Relaxed crystal structures

Tm2CuO4 (I4/mmm), relaxed in r2SCAN:
{"group": "I4/mmm", "cell": {"a": 3.798, "c": 11.388}, "sites": [["Tm", "4e", 0, 0, 0.3479], ["Cu", "2a", 0, 0, 0], ["O", "4c", 0, 0.5, 0], ["O", "4d", 0, 0.5, 0.25]]}

CuScAlO4 (Cm), relaxed in r2SCAN:
{"group": "Cm", "cell": {"a": 16.533, "b": 3.232, "c": 5.613, "beta": 96.25}, "sites": [["Cu", "2a", 0, 0, 0], ["Cu", "2a", 0.484, 0, 0.5133], ["Sc", "2a", 0.1615, 0, 0.4002], ["Sc", "2a", 0.6802, 0, 0.9049], ["Al", "2a", 0.343, 0, 0.7921], ["Al", "2a", 0.8453, 0, 0.2881], ["O", "2a", 0.1186, 0, 0.0398], ["O", "2a", 0.2328, 0, 0.7307], ["O", "2a", 0.356, 0, 0.4621], ["O", "2a", 0.4552, 0, 0.8448], ["O", "2a", 0.603, 0, 0.5531], ["O", "2a", 0.7341, 0, 0.2747], ["O", "2a", 0.8345, 0, 0.9549], ["O", "2a", 0.9589, 0, 0.3041]]}

CuAl2O4 (P-1), relaxed in r2SCAN:
{"group": "P-1", "cell": {"a": 2.85, "b": 4.812, "c": 5.115, "alpha": 79.6, "beta": 100.95, "gamma": 88.16}, "sites": [["Al", "1a", 0, 0, 0], ["Al", "1e", 0.5, 0.5, 0], ["Cu", "1f", 0.5, 0, 0.5], ["O", "2i", 0.0888, 0.2879, 0.1965], ["O", "2i", 0.5638, 0.8031, 0.2055]]}

LiCuSbO4 (P2/m), relaxed in r2SCAN:
{"group": "P2/m", "cell": {"a": 6.105, "b": 2.966, "c": 5.317, "beta": 123.23}, "sites": [["Sb", "1a", 0, 0, 0], ["Cu", "1e", 0.5, 0.5, 0], ["Li", "1f", 0, 0.5, 0.5], ["O", "2n", 0.189, 0.5, 0.29], ["O", "2m", 0.2447, 0, 0.8572]]}

CuGa2O4 (Cmmm), relaxed in r2SCAN:
{"group": "Cmmm", "cell": {"a": 5.914, "b": 7.885, "c": 2.945}, "sites": [["Cu", "2a", 0, 0, 0], ["Ga", "4f", 0.25, 0.25, 0.5], ["O", "4h", 0.2211, 0, 0.5], ["O", "4i", 0, 0.269, 0]]}

CuGa2O4 (P-1), relaxed in r2SCAN:
{"group": "P-1", "cell": {"a": 2.981, "b": 5.012, "c": 5.18, "alpha": 78.96, "beta": 100.34, "gamma": 87.86}, "sites": [["Ga", "1a", 0, 0, 0], ["Ga", "1e", 0.5, 0.5, 0], ["Cu", "1f", 0.5, 0, 0.5], ["O", "2i", 0.0996, 0.2859, 0.2063], ["O", "2i", 0.5604, 0.8033, 0.2157]]}

CuTi3O3 (Pm-3m), relaxed in r2SCAN:
{"group": "Pm-3m", "cell": {"a": 4.218}, "sites": [["Cu", "1a", 0, 0, 0], ["Ti", "3c", 0, 0.5, 0.5], ["O", "3d", 0.5, 0, 0]]}

LiTi3O3 (Pm-3m), no spin, relaxed in r2SCAN:
{"group": "Pm-3m", "cell": {"a": 4.133}, "sites": [["Li", "1a", 0, 0, 0], ["Ti", "3c", 0, 0.5, 0.5], ["O", "3d", 0.5, 0, 0]]}

Tb2CuO4 (I4/mmm), relaxed in r2SCAN:
{"group": "I4/mmm", "cell": {"a": 3.852, "c": 11.708}, "sites": [["Tb", "4e", 0, 0, 0.3491], ["Cu", "2a", 0, 0, 0], ["O", "4c", 0, 0.5, 0], ["O", "4d", 0, 0.5, 0.25]]}
